Relaxed structures: P4/mmm TiAlN2(001) [rock salt (100)] on Pnna BiNbO4(010)

10 cells of TiAlN2(001) on 3 of BiNbO4(010), with [100] along [100]; the film is strained by +2.2% and −2.8% in the plane and +0.5% along its normal. The learned potential PET-MAD placed the film on the substrate, for up to three pairs of terminations. DFT then relaxed up to 6 Å on each side of the interface, with the rest of the substrate held and the rest of the film rigid, and the same atoms of each slab alone.

The interface (30 Al, 24 Bi, 60 N, 24 Nb, 96 O and 30 Ti atoms), relaxed in r2SCAN+rVV10:
264
Lattice="0 5.6805 0 -14.9394 0 0 0 0 48" pbc="T T F"
Bi -11.36 4.158 6.582
Bi -6.38 4.158 6.582
Bi -1.4 4.158 6.582
O -10.572 2.336 7.157
O -5.592 2.336 7.157
O -0.612 2.336 7.157
O -14.647 5.044 7.301
O -9.667 5.044 7.301
O -4.688 5.044 7.301
O -12.475 0.698 8.36
O -7.495 0.698 8.36
O -2.515 0.698 8.36
O -12.353 3.715 8.377
O -7.373 3.715 8.377
O -2.394 3.715 8.377
Nb -11.232 1.892 8.926
Nb -6.252 1.892 8.926
Nb -1.273 1.892 8.926
Nb -13.825 4.854 9.041
Nb -8.845 4.854 9.041
Nb -3.865 4.854 9.041
O -9.975 0.695 9.71
O -4.995 0.695 9.71
O -0.015 0.695 9.71
O -14.871 3.488 9.681
O -9.892 3.488 9.681
O -4.912 3.488 9.681
O -12.05 2.359 10.697
O -7.07 2.359 10.697
O -2.09 2.359 10.697
O -12.903 5.189 10.797
O -7.924 5.189 10.797
O -2.944 5.189 10.797
Bi -13.57 1.42 11.891
Bi -8.591 1.42 11.891
Bi -3.611 1.42 11.891
Bi -11.329 4.26 11.891
Bi -6.349 4.26 11.891
Bi -1.369 4.26 11.891
O -12.032 0.469 13.045
O -7.052 0.469 13.045
O -2.073 0.469 13.045
O -12.867 3.31 13.045
O -7.887 3.31 13.045
O -2.907 3.31 13.045
O -14.915 2.041 14.139
O -9.935 2.041 14.139
O -4.955 2.041 14.139
O -9.984 4.881 14.139
O -5.005 4.881 14.139
O -0.025 4.881 14.139
Nb -11.204 0.859 14.809
Nb -6.225 0.859 14.809
Nb -1.245 0.859 14.809
Nb -13.694 3.699 14.809
Nb -8.715 3.699 14.809
Nb -3.735 3.699 14.809
O -12.474 2.041 15.479
O -7.495 2.041 15.479
O -2.515 2.041 15.479
O -12.425 4.881 15.479
O -7.445 4.881 15.479
O -2.465 4.881 15.479
O -10.377 0.469 16.573
O -5.397 0.469 16.573
O -0.417 0.469 16.573
O -14.522 3.31 16.573
O -9.542 3.31 16.573
O -4.563 3.31 16.573
Bi -13.818 1.42 17.727
Bi -8.839 1.42 17.727
Bi -3.859 1.42 17.727
Bi -11.081 4.26 17.727
Bi -6.101 4.26 17.727
Bi -1.121 4.26 17.727
O -10.377 2.371 18.881
O -5.397 2.371 18.881
O -0.417 2.371 18.881
O -14.522 5.211 18.881
O -9.542 5.211 18.881
O -4.563 5.211 18.881
O -12.474 0.799 19.975
O -7.495 0.799 19.975
O -2.515 0.799 19.975
O -12.425 3.639 19.975
O -7.445 3.639 19.975
O -2.465 3.639 19.975
Nb -11.204 1.981 20.645
Nb -6.225 1.981 20.645
Nb -1.245 1.981 20.645
Nb -13.694 4.821 20.645
Nb -8.715 4.821 20.645
Nb -3.735 4.821 20.645
O -14.915 0.799 21.315
O -9.935 0.799 21.315
O -4.955 0.799 21.315
O -9.984 3.639 21.315
O -5.005 3.639 21.315
O -0.025 3.639 21.315
O -12.032 2.371 22.409
O -7.052 2.371 22.409
O -2.073 2.371 22.409
O -12.867 5.211 22.409
O -7.887 5.211 22.409
O -2.907 5.211 22.409
Bi -13.57 1.42 23.563
Bi -8.591 1.42 23.563
Bi -3.611 1.42 23.563
Bi -11.329 4.26 23.563
Bi -6.349 4.26 23.563
Bi -1.369 4.26 23.563
O -6.838 0.597 24.532
O -1.903 0.577 24.547
O -8.095 3.426 24.647
O -11.822 0.586 24.653
O -12.977 3.45 24.704
O -2.984 3.395 24.717
O -0.099 2.172 25.487
O -5.303 4.555 25.86
O -4.565 1.747 26.031
O -10.234 4.556 26.098
O -0.268 4.829 26.212
Nb -6.086 0.718 26.379
Nb -1.24 0.82 26.38
O -9.721 1.77 26.535
Nb -8.652 3.609 26.534
Nb -11.39 0.516 26.563
Nb -13.88 3.425 26.572
Nb -3.747 3.677 26.553
O -7.162 2.183 26.749
O -7.767 5.204 26.841
O -2.843 5.253 26.832
O -12.49 2.006 26.914
O -12.745 4.961 27.056
O -2.242 2.338 27.192
O -5.77 0.413 28.296
Bi -14.135 0.94 28.377
Bi -8.753 1.066 28.363
O -4.303 3.408 28.471
O -10.865 0.501 28.603
O -14.079 3.23 28.649
O -8.531 3.275 28.602
Bi -3.416 1.195 28.683
O -1.36 0.454 28.849
Al -6.046 0.323 29.98
Al -7.776 3.388 30.315
Al -4.31 3.685 30.267
Al -11.2 0.66 30.362
Al -13.729 3.398 30.444
Al -1.501 0.364 30.684
N -6.096 4.365 30.725
N -6.94 1.664 30.75
N -3.171 2.142 30.797
N -9.743 1.776 30.925
N -12.23 4.798 30.933
N -2.949 4.809 30.892
N -12.44 2.011 30.952
N -9.164 4.563 30.994
N -0.152 4.69 31.042
Al -13.756 0.507 31.132
N -0.311 1.874 31.051
Al -1.626 3.332 31.067
Al -10.797 3.386 31.062
Al -8.402 0.568 31.227
Ti -3.393 1.884 32.837
Ti -6.346 1.865 32.94
Ti -6.273 4.643 32.929
Ti -3.334 4.789 32.914
N -7.849 0.435 33.108
N -13.774 0.477 33.129
N -4.843 0.46 33.089
Ti -12.306 1.922 33.105
Ti -0.327 1.893 33.1
N -10.823 3.322 33.113
N -4.815 3.286 33.116
N -1.83 3.314 33.096
Ti -12.27 4.748 33.103
Ti -9.307 4.67 33.132
Ti -0.286 4.711 33.135
N -1.835 0.483 33.162
Ti -9.404 1.894 33.174
N -7.811 3.269 33.216
N -10.818 0.457 33.298
N -13.78 3.317 33.288
Al -4.828 0.461 35.126
Al -4.81 3.295 35.13
Al -1.888 3.301 35.15
Al -7.782 0.444 35.161
Al -13.795 0.473 35.224
Al -10.81 0.459 35.239
Al -1.881 0.474 35.158
N -12.302 1.892 35.245
N -9.316 1.881 35.245
N -6.318 1.859 35.175
N -3.341 1.888 35.181
N -0.357 1.882 35.234
Al -13.796 3.307 35.237
Al -10.811 3.309 35.242
Al -7.77 3.289 35.182
N -12.299 4.728 35.247
N -9.302 4.708 35.242
N -6.308 4.718 35.181
N -3.334 4.724 35.185
N -0.353 4.735 35.234
N -13.793 0.461 37.309
N -10.805 0.461 37.309
N -7.817 0.461 37.309
N -4.829 0.461 37.309
N -1.841 0.461 37.309
Ti -12.299 1.881 37.309
Ti -9.311 1.881 37.309
Ti -6.323 1.881 37.309
Ti -3.335 1.881 37.309
Ti -0.347 1.881 37.309
N -13.793 3.301 37.309
N -10.805 3.301 37.309
N -7.817 3.301 37.309
N -4.829 3.301 37.309
N -1.841 3.301 37.309
Ti -12.299 4.721 37.309
Ti -9.311 4.721 37.309
Ti -6.323 4.721 37.309
Ti -3.335 4.721 37.309
Ti -0.347 4.721 37.309
Al -13.792 0.461 39.392
Al -10.804 0.461 39.392
Al -7.816 0.461 39.392
Al -4.828 0.461 39.392
Al -1.841 0.461 39.392
N -12.3 1.882 39.391
N -9.312 1.882 39.391
N -6.324 1.882 39.391
N -3.337 1.882 39.391
N -0.349 1.882 39.391
Al -13.792 3.302 39.392
Al -10.804 3.302 39.392
Al -7.816 3.302 39.392
Al -4.828 3.302 39.392
Al -1.841 3.302 39.392
N -12.3 4.722 39.391
N -9.312 4.722 39.391
N -6.324 4.722 39.391
N -3.337 4.722 39.391
N -0.349 4.722 39.391
Ti -12.305 1.879 41.401
Ti -9.317 1.879 41.401
Ti -6.329 1.879 41.401
Ti -3.341 1.879 41.401
Ti -0.353 1.879 41.401
Ti -12.305 4.72 41.401
Ti -9.317 4.72 41.401
Ti -6.329 4.72 41.401
Ti -3.341 4.72 41.401
Ti -0.353 4.72 41.401
N -13.798 0.46 41.451
N -10.81 0.46 41.451
N -7.822 0.46 41.451
N -4.835 0.46 41.451
N -1.847 0.46 41.451
N -13.798 3.3 41.451
N -10.81 3.3 41.451
N -7.822 3.3 41.451
N -4.835 3.3 41.451
N -1.847 3.3 41.451

The strained slab of P4/mmm TiAlN2(001) [rock salt (100)] alone (30 Al, 60 N and 30 Ti atoms), relaxed in r2SCAN+rVV10:
120
Lattice="0 5.6805 0 -14.9394 0 0 0 0 24" pbc="T T F"
N -12.243 1.89 6.731
N -9.256 1.891 6.731
N -6.268 1.891 6.731
N -3.28 1.89 6.731
N -0.292 1.891 6.731
N -12.243 4.732 6.731
N -9.255 4.731 6.731
N -6.268 4.731 6.731
N -3.28 4.732 6.731
N -0.292 4.73 6.731
Al -13.737 0.471 6.838
Al -10.749 0.471 6.838
Al -7.761 0.471 6.838
Al -4.774 0.471 6.838
Al -1.785 0.471 6.838
Al -13.737 3.311 6.838
Al -10.749 3.311 6.838
Al -7.761 3.311 6.838
Al -4.773 3.311 6.838
Al -1.786 3.311 6.838
N -13.737 0.471 8.893
N -10.749 0.471 8.893
N -7.761 0.471 8.893
N -4.773 0.471 8.893
N -1.785 0.471 8.893
Ti -12.243 1.891 8.896
Ti -9.255 1.891 8.896
Ti -6.267 1.891 8.896
Ti -3.279 1.891 8.896
Ti -0.291 1.891 8.896
N -13.737 3.311 8.893
N -10.749 3.311 8.893
N -7.761 3.311 8.893
N -4.773 3.311 8.893
N -1.785 3.311 8.893
Ti -12.243 4.731 8.896
Ti -9.255 4.731 8.896
Ti -6.267 4.731 8.896
Ti -3.279 4.731 8.896
Ti -0.291 4.731 8.896
Al -13.737 0.47 10.994
Al -10.749 0.47 10.994
Al -7.761 0.47 10.994
Al -4.773 0.47 10.994
Al -1.785 0.47 10.994
N -12.243 1.891 11.001
N -9.255 1.891 11.001
N -6.267 1.891 11.001
N -3.279 1.891 11.001
N -0.291 1.891 11.001
Al -13.737 3.311 10.994
Al -10.749 3.311 10.994
Al -7.761 3.311 10.994
Al -4.773 3.311 10.994
Al -1.785 3.311 10.994
N -12.243 4.731 11.001
N -9.255 4.731 11.001
N -6.267 4.731 11.001
N -3.279 4.731 11.001
N -0.291 4.731 11.001
N -13.737 0.47 13.095
N -10.749 0.47 13.095
N -7.761 0.47 13.095
N -4.773 0.47 13.095
N -1.785 0.47 13.095
Ti -12.243 1.89 13.095
Ti -9.255 1.89 13.095
Ti -6.267 1.89 13.095
Ti -3.279 1.89 13.095
Ti -0.291 1.89 13.095
N -13.737 3.311 13.095
N -10.749 3.311 13.095
N -7.761 3.311 13.095
N -4.773 3.311 13.095
N -1.785 3.311 13.095
Ti -12.243 4.731 13.095
Ti -9.255 4.731 13.095
Ti -6.267 4.731 13.095
Ti -3.279 4.731 13.095
Ti -0.291 4.731 13.095
Al -13.736 0.47 15.177
Al -10.748 0.47 15.177
Al -7.76 0.47 15.177
Al -4.772 0.47 15.177
Al -1.784 0.47 15.177
N -12.244 1.891 15.176
N -9.256 1.891 15.176
N -6.268 1.891 15.176
N -3.281 1.891 15.176
N -0.293 1.891 15.176
Al -13.736 3.311 15.177
Al -10.748 3.311 15.177
Al -7.76 3.311 15.177
Al -4.772 3.311 15.177
Al -1.784 3.311 15.177
N -12.244 4.731 15.176
N -9.256 4.731 15.176
N -6.268 4.731 15.176
N -3.281 4.731 15.176
N -0.293 4.731 15.176
N -13.742 0.469 17.237
N -10.754 0.469 17.237
N -7.766 0.469 17.237
N -4.779 0.469 17.237
N -1.791 0.469 17.237
Ti -12.248 1.888 17.186
Ti -9.261 1.888 17.186
Ti -6.273 1.888 17.186
Ti -3.285 1.888 17.186
Ti -0.297 1.888 17.186
N -13.742 3.309 17.237
N -10.754 3.309 17.237
N -7.766 3.309 17.237
N -4.779 3.309 17.237
N -1.791 3.309 17.237
Ti -12.248 4.729 17.186
Ti -9.261 4.729 17.186
Ti -6.273 4.729 17.186
Ti -3.285 4.729 17.186
Ti -0.297 4.729 17.186

The interface (30 Al, 24 Bi, 60 N, 24 Nb, 96 O and 30 Ti atoms), relaxed in r2SCAN+rVV10:
264
Lattice="0 5.6805 0 -14.9394 0 0 0 0 48" pbc="T T F"
Bi -11.36 4.158 6.574
Bi -6.38 4.158 6.574
Bi -1.4 4.158 6.574
O -10.572 2.336 7.15
O -5.592 2.336 7.15
O -0.612 2.336 7.15
O -14.647 5.044 7.294
O -9.667 5.044 7.294
O -4.688 5.044 7.294
O -12.475 0.698 8.353
O -7.495 0.698 8.353
O -2.515 0.698 8.353
O -12.353 3.715 8.37
O -7.373 3.715 8.37
O -2.394 3.715 8.37
Nb -11.232 1.892 8.919
Nb -6.252 1.892 8.919
Nb -1.273 1.892 8.919
Nb -13.825 4.854 9.034
Nb -8.845 4.854 9.034
Nb -3.865 4.854 9.034
O -9.975 0.695 9.702
O -4.995 0.695 9.702
O -0.015 0.695 9.702
O -14.871 3.488 9.674
O -9.892 3.488 9.674
O -4.912 3.488 9.674
O -12.05 2.359 10.689
O -7.07 2.359 10.689
O -2.09 2.359 10.689
O -12.903 5.189 10.79
O -7.924 5.189 10.79
O -2.944 5.189 10.79
Bi -13.57 1.42 11.883
Bi -8.591 1.42 11.883
Bi -3.611 1.42 11.883
Bi -11.329 4.26 11.883
Bi -6.349 4.26 11.883
Bi -1.369 4.26 11.883
O -12.032 0.469 13.037
O -7.052 0.469 13.037
O -2.073 0.469 13.037
O -12.867 3.31 13.037
O -7.887 3.31 13.037
O -2.907 3.31 13.037
O -14.915 2.041 14.131
O -9.935 2.041 14.131
O -4.955 2.041 14.131
O -9.984 4.881 14.131
O -5.005 4.881 14.131
O -0.025 4.881 14.131
Nb -11.204 0.859 14.801
Nb -6.225 0.859 14.801
Nb -1.245 0.859 14.801
Nb -13.694 3.699 14.801
Nb -8.715 3.699 14.801
Nb -3.735 3.699 14.801
O -12.474 2.041 15.471
O -7.495 2.041 15.471
O -2.515 2.041 15.471
O -12.425 4.881 15.471
O -7.445 4.881 15.471
O -2.465 4.881 15.471
O -10.377 0.469 16.566
O -5.397 0.469 16.566
O -0.417 0.469 16.566
O -14.522 3.31 16.566
O -9.542 3.31 16.566
O -4.563 3.31 16.566
Bi -13.818 1.42 17.719
Bi -8.839 1.42 17.719
Bi -3.859 1.42 17.719
Bi -11.081 4.26 17.719
Bi -6.101 4.26 17.719
Bi -1.121 4.26 17.719
O -10.377 2.371 18.873
O -5.397 2.371 18.873
O -0.417 2.371 18.873
O -14.522 5.211 18.873
O -9.542 5.211 18.873
O -4.563 5.211 18.873
O -12.474 0.799 19.968
O -7.495 0.799 19.968
O -2.515 0.799 19.968
O -12.425 3.639 19.968
O -7.445 3.639 19.968
O -2.465 3.639 19.968
Nb -11.204 1.981 20.638
Nb -6.225 1.981 20.638
Nb -1.245 1.981 20.638
Nb -13.694 4.821 20.638
Nb -8.715 4.821 20.638
Nb -3.735 4.821 20.638
O -14.915 0.799 21.308
O -9.935 0.799 21.308
O -4.955 0.799 21.308
O -9.984 3.639 21.308
O -5.005 3.639 21.308
O -0.025 3.639 21.308
O -12.032 2.371 22.402
O -7.052 2.371 22.402
O -2.073 2.371 22.402
O -12.867 5.211 22.402
O -7.887 5.211 22.402
O -2.907 5.211 22.402
Bi -13.57 1.42 23.556
Bi -8.591 1.42 23.556
Bi -3.611 1.42 23.556
Bi -11.329 4.26 23.556
Bi -6.349 4.26 23.556
Bi -1.369 4.26 23.556
O -11.864 0.573 24.509
O -13.084 3.406 24.609
O -6.93 0.534 24.676
O -1.967 0.566 24.692
O -7.963 3.413 24.675
O -2.963 3.391 24.727
O -9.928 2.099 25.525
O -4.934 1.976 25.733
O -0.423 4.521 25.934
O -10.187 4.769 25.967
O -5.191 4.681 26.092
O -14.749 1.699 26.253
Nb -11.116 0.774 26.355
Nb -1.289 0.552 26.537
Nb -3.843 3.415 26.477
Nb -8.79 3.47 26.484
Nb -13.731 3.684 26.511
Nb -6.302 0.667 26.562
O -12.883 5.295 26.69
O -12.241 2.328 26.858
O -7.739 4.992 26.946
O -7.358 2.183 27.004
O -2.525 1.913 27.071
O -2.727 4.938 27.123
O -11.221 0.392 28.342
Bi -4.039 0.668 28.315
Bi -9.102 0.816 28.347
Bi -13.478 1.224 28.372
O -14.118 3.333 28.397
O -0.703 0.442 28.649
O -9.38 3.293 28.584
O -4.138 3.261 28.599
O -6.416 0.466 28.826
Ti -9.522 3.311 30.433
Ti -3.669 3.31 30.384
Ti -0.664 0.427 30.529
Ti -6.536 0.451 30.627
Ti -0.554 3.295 30.861
N -2.097 4.695 30.949
Ti -12.47 0.452 31.005
Ti -9.549 0.463 31.013
Ti -3.547 0.462 30.992
N -14.065 1.869 30.997
N -11.008 1.901 31.012
N -8.027 1.906 31.044
N -5.07 1.897 31.049
N -2.086 1.9 30.956
Ti -12.541 3.313 30.966
Ti -6.558 3.299 31.028
N -14.034 4.742 30.986
N -11.009 4.696 31.018
N -8.036 4.706 31.032
N -5.069 4.708 31.039
Al -2.087 1.901 32.941
Al -2.089 4.699 32.947
N -12.536 0.469 33.035
N -0.612 0.458 33.039
Al -14.091 1.857 32.98
Al -10.984 1.921 33.011
Al -8.042 1.887 33.007
Al -5.04 1.886 33.003
N -12.538 3.298 33.021
N -0.588 3.303 33.008
Al -14.089 4.75 32.977
Al -10.981 4.68 33.016
Al -8.044 4.718 33.002
Al -5.041 4.717 33.002
N -9.535 0.461 33.085
N -6.55 0.461 33.069
N -3.558 0.459 33.068
N -9.529 3.301 33.095
N -6.549 3.305 33.062
N -3.558 3.301 33.082
Ti -12.538 0.462 35.105
Ti -9.537 0.462 35.134
Ti -6.551 0.461 35.119
Ti -3.562 0.462 35.123
Ti -0.593 0.462 35.126
N -14.036 1.881 35.139
Ti -12.539 3.303 35.105
Ti -9.539 3.302 35.145
Ti -6.548 3.302 35.129
Ti -3.558 3.302 35.127
Ti -0.587 3.302 35.113
N -14.033 4.724 35.136
N -11.04 4.721 35.148
N -11.039 1.883 35.151
N -8.045 1.882 35.165
N -5.056 1.881 35.159
N -2.072 1.883 35.165
N -8.045 4.722 35.167
N -5.056 4.722 35.16
N -2.072 4.72 35.167
N -12.532 0.461 37.237
N -9.544 0.461 37.237
N -6.556 0.461 37.237
N -3.568 0.461 37.237
N -0.58 0.461 37.237
Al -14.026 1.881 37.237
Al -11.038 1.881 37.237
Al -8.05 1.881 37.237
Al -5.062 1.881 37.237
Al -2.074 1.881 37.237
N -12.532 3.302 37.237
N -9.544 3.302 37.237
N -6.556 3.302 37.237
N -3.568 3.302 37.237
N -0.58 3.302 37.237
Al -14.026 4.722 37.237
Al -11.038 4.722 37.237
Al -8.05 4.722 37.237
Al -5.062 4.722 37.237
Al -2.074 4.722 37.237
Ti -12.532 0.461 39.325
Ti -9.544 0.461 39.325
Ti -6.556 0.461 39.325
Ti -3.569 0.461 39.325
Ti -0.581 0.461 39.325
N -14.026 1.881 39.319
N -11.039 1.881 39.319
N -8.051 1.881 39.319
N -5.063 1.881 39.319
N -2.075 1.881 39.319
Ti -12.532 3.301 39.325
Ti -9.544 3.301 39.325
Ti -6.556 3.301 39.325
Ti -3.569 3.301 39.325
Ti -0.581 3.301 39.325
N -14.026 4.721 39.319
N -11.039 4.721 39.319
N -8.051 4.721 39.319
N -5.063 4.721 39.319
N -2.075 4.721 39.319
Al -14.025 1.884 41.4
Al -11.038 1.884 41.4
Al -8.05 1.884 41.4
Al -5.062 1.884 41.4
Al -2.074 1.884 41.4
Al -14.025 4.724 41.4
Al -11.038 4.724 41.4
Al -8.05 4.724 41.4
Al -5.062 4.724 41.4
Al -2.074 4.724 41.4
N -12.536 0.462 41.486
N -9.549 0.462 41.486
N -6.561 0.462 41.486
N -3.573 0.462 41.486
N -0.585 0.462 41.486
N -12.536 3.302 41.486
N -9.549 3.302 41.486
N -6.561 3.302 41.486
N -3.573 3.302 41.486
N -0.585 3.302 41.486

The strained slab of P4/mmm TiAlN2(001) [rock salt (100)] alone (30 Al, 60 N and 30 Ti atoms), relaxed in r2SCAN+rVV10:
120
Lattice="0 5.6805 0 -14.9394 0 0 0 0 24" pbc="T T F"
N -14.052 1.871 6.719
N -11.064 1.871 6.719
N -8.076 1.871 6.719
N -5.088 1.871 6.719
N -2.1 1.871 6.719
N -14.052 4.711 6.719
N -11.064 4.711 6.719
N -8.076 4.711 6.719
N -5.088 4.711 6.719
N -2.1 4.711 6.719
Ti -12.558 0.45 6.766
Ti -9.57 0.45 6.766
Ti -6.582 0.45 6.766
Ti -3.594 0.45 6.766
Ti -0.607 0.45 6.766
Ti -12.558 3.291 6.766
Ti -9.57 3.291 6.766
Ti -6.582 3.291 6.766
Ti -3.594 3.291 6.766
Ti -0.607 3.291 6.766
N -12.558 0.45 8.795
N -9.57 0.451 8.795
N -6.582 0.45 8.795
N -3.594 0.45 8.795
N -0.607 0.451 8.795
Al -14.052 1.871 8.807
Al -11.064 1.871 8.807
Al -8.076 1.871 8.807
Al -5.088 1.871 8.807
Al -2.1 1.871 8.807
N -12.558 3.291 8.795
N -9.57 3.29 8.795
N -6.582 3.291 8.795
N -3.594 3.291 8.795
N -0.607 3.29 8.795
Al -14.052 4.711 8.807
Al -11.064 4.711 8.807
Al -8.076 4.711 8.807
Al -5.088 4.711 8.807
Al -2.1 4.711 8.807
Ti -12.557 0.45 10.9
Ti -9.57 0.45 10.9
Ti -6.582 0.45 10.9
Ti -3.594 0.45 10.9
Ti -0.606 0.45 10.9
N -14.051 1.871 10.888
N -11.063 1.871 10.888
N -8.076 1.871 10.888
N -5.088 1.871 10.888
N -2.1 1.871 10.888
Ti -12.557 3.291 10.9
Ti -9.57 3.291 10.9
Ti -6.582 3.291 10.9
Ti -3.594 3.291 10.9
Ti -0.606 3.291 10.9
N -14.051 4.711 10.889
N -11.063 4.711 10.888
N -8.076 4.711 10.888
N -5.088 4.711 10.888
N -2.1 4.711 10.888
N -12.557 0.45 12.99
N -9.569 0.45 12.99
N -6.581 0.45 12.99
N -3.593 0.45 12.99
N -0.606 0.45 12.99
Al -14.051 1.87 12.99
Al -11.063 1.87 12.99
Al -8.075 1.87 12.99
Al -5.087 1.87 12.99
Al -2.099 1.87 12.99
N -12.557 3.291 12.99
N -9.569 3.291 12.99
N -6.581 3.291 12.99
N -3.593 3.291 12.99
N -0.606 3.291 12.99
Al -14.051 4.711 12.99
Al -11.063 4.711 12.99
Al -8.075 4.711 12.99
Al -5.087 4.711 12.99
Al -2.099 4.711 12.99
Ti -12.557 0.45 15.077
Ti -9.57 0.45 15.077
Ti -6.582 0.45 15.077
Ti -3.594 0.45 15.077
Ti -0.606 0.45 15.077
N -14.052 1.87 15.072
N -11.064 1.87 15.072
N -8.076 1.87 15.072
N -5.088 1.87 15.072
N -2.1 1.87 15.072
Ti -12.557 3.29 15.077
Ti -9.57 3.29 15.077
Ti -6.582 3.29 15.077
Ti -3.594 3.29 15.077
Ti -0.606 3.29 15.077
N -14.052 4.71 15.072
N -11.064 4.71 15.072
N -8.076 4.71 15.072
N -5.088 4.71 15.072
N -2.1 4.71 15.072
N -12.562 0.451 17.239
N -9.574 0.451 17.239
N -6.586 0.451 17.239
N -3.598 0.451 17.239
N -0.61 0.451 17.239
Al -14.051 1.872 17.152
Al -11.063 1.872 17.152
Al -8.075 1.872 17.152
Al -5.087 1.872 17.152
Al -2.099 1.872 17.152
N -12.562 3.291 17.239
N -9.574 3.291 17.239
N -6.586 3.291 17.239
N -3.598 3.291 17.239
N -0.61 3.291 17.239
Al -14.051 4.713 17.152
Al -11.063 4.713 17.152
Al -8.075 4.713 17.152
Al -5.087 4.713 17.152
Al -2.099 4.713 17.152
